Relaxed structures: I41/amd YSi2(001) on P63/mmc Co(10-10)

3 cells of YSi2(001) on 5 of Co(10-10), with [010] along [0001]; the film is strained by +4.0% and +1.3% in the plane and −4.0% along its normal. The learned potential PET-MAD placed the film on the substrate, for up to three pairs of terminations. DFT then relaxed up to 6 Å on each side of the interface, with the rest of the substrate held and the rest of the film rigid, and the same atoms of each slab alone.

The interface (60 Co, 24 Si and 12 Y atoms), relaxed in r2SCAN+rVV10:
96
Lattice="0 4.0027 0 -12.3313 0 0 0 0 38.4" pbc="T T F"
Co -11.098 3.002 6.543
Co -8.632 3.002 6.543
Co -6.166 3.002 6.543
Co -3.699 3.002 6.543
Co -1.233 3.002 6.543
Co -9.865 1.001 7.255
Co -7.399 1.001 7.255
Co -4.933 1.001 7.255
Co -2.466 1.001 7.255
Co 0 1.001 7.255
Co -9.865 3.002 8.679
Co -7.399 3.002 8.679
Co -4.933 3.002 8.679
Co -2.466 3.002 8.679
Co 0 3.002 8.679
Co -11.098 1.001 9.391
Co -8.632 1.001 9.391
Co -6.166 1.001 9.391
Co -3.699 1.001 9.391
Co -1.233 1.001 9.391
Co -11.098 3.002 10.815
Co -8.632 3.002 10.815
Co -6.166 3.002 10.815
Co -3.699 3.002 10.815
Co -1.233 3.002 10.815
Co -9.865 1.001 11.527
Co -7.399 1.001 11.527
Co -4.933 1.001 11.527
Co -2.466 1.001 11.527
Co 0 1.001 11.527
Co -9.875 3.002 12.944
Co -7.396 3.002 12.932
Co -4.934 3.002 12.932
Co -2.456 3.002 12.945
Co 0 3.002 12.943
Co -8.629 1.001 13.649
Co -6.166 1.001 13.645
Co -3.702 1.001 13.649
Co -11.113 1.001 13.669
Co -1.218 1.001 13.669
Co -8.608 3.003 15.049
Co -3.719 3.003 15.049
Co -11.134 3.003 15.108
Co -6.165 3.003 15.074
Co -1.196 3.003 15.108
Co -9.892 1.001 15.737
Co -2.437 1.001 15.739
Co -7.365 1.002 15.793
Co -4.965 1.002 15.79
Co 0 1.001 15.908
Co -9.787 3.003 17.12
Co -2.54 3.003 17.126
Co -7.414 3.003 17.232
Co -4.914 3.003 17.228
Co -12.329 3.003 17.361
Co -3.677 1.002 17.748
Co -8.655 1.002 17.752
Co -11.018 1.002 18.021
Co -1.311 1.002 18.026
Co -6.163 1.002 18.067
Si -10.591 3.003 19.201
Si -6.156 3.003 19.219
Si -1.723 3.003 19.205
Y -8.204 1.002 20.532
Y -4.091 1.002 20.531
Y -12.318 1.002 20.636
Si -10.238 3.004 21.545
Si -2.057 3.003 21.549
Si -6.147 3.003 21.557
Si -12.311 3.004 22.734
Si -8.199 3.004 22.714
Si -4.096 3.004 22.714
Y -6.146 1.002 23.849
Y -10.24 1.002 23.854
Y -2.051 1.002 23.855
Si -12.314 3.003 25.012
Si -8.204 3.003 25.012
Si -4.093 3.003 25.012
Si -12.304 1.004 26.205
Si -8.194 1.004 26.205
Si -4.084 1.004 26.205
Y -10.252 3.004 27.297
Y -6.142 3.004 27.297
Y -2.031 3.004 27.297
Si -12.312 1.001 28.49
Si -8.201 1.001 28.49
Si -4.091 1.001 28.49
Si -10.254 1.003 29.654
Si -6.143 1.003 29.654
Si -2.033 1.003 29.654
Y -12.313 3.001 30.873
Y -8.203 3.001 30.873
Y -4.092 3.001 30.873
Si -10.262 0.998 31.931
Si -6.151 0.998 31.931
Si -2.041 0.998 31.931

The strained slab of I41/amd YSi2(001) alone (24 Si and 12 Y atoms), relaxed in r2SCAN+rVV10:
36
Lattice="0 4.0027 0 -12.3313 0 0 0 0 25.92" pbc="T T F"
Si -10.249 3.001 6.678
Si -6.138 3.001 6.678
Si -2.028 3.001 6.679
Y -12.305 1 7.768
Y -8.195 1 7.768
Y -4.084 1 7.768
Si -10.25 3.001 8.937
Si -6.139 3.001 8.937
Si -2.029 3.001 8.937
Si -12.305 3.001 10.085
Si -8.194 3.001 10.085
Si -4.084 3.001 10.085
Y -10.249 1 11.287
Y -6.139 1 11.287
Y -2.028 1 11.287
Si -12.307 3.002 12.364
Si -8.196 3.002 12.364
Si -4.086 3.002 12.364
Si -12.297 1.002 13.557
Si -8.187 1.002 13.557
Si -4.076 1.002 13.557
Y -10.245 3.002 14.649
Y -6.134 3.002 14.649
Y -2.024 3.002 14.649
Si -12.304 0.999 15.842
Si -8.194 0.999 15.842
Si -4.084 0.999 15.842
Si -10.246 1.002 17.006
Si -6.136 1.002 17.006
Si -2.025 1.002 17.006
Y -12.306 3 18.225
Y -8.195 3 18.225
Y -4.085 3 18.225
Si -10.254 0.997 19.283
Si -6.144 0.997 19.283
Si -2.034 0.997 19.283
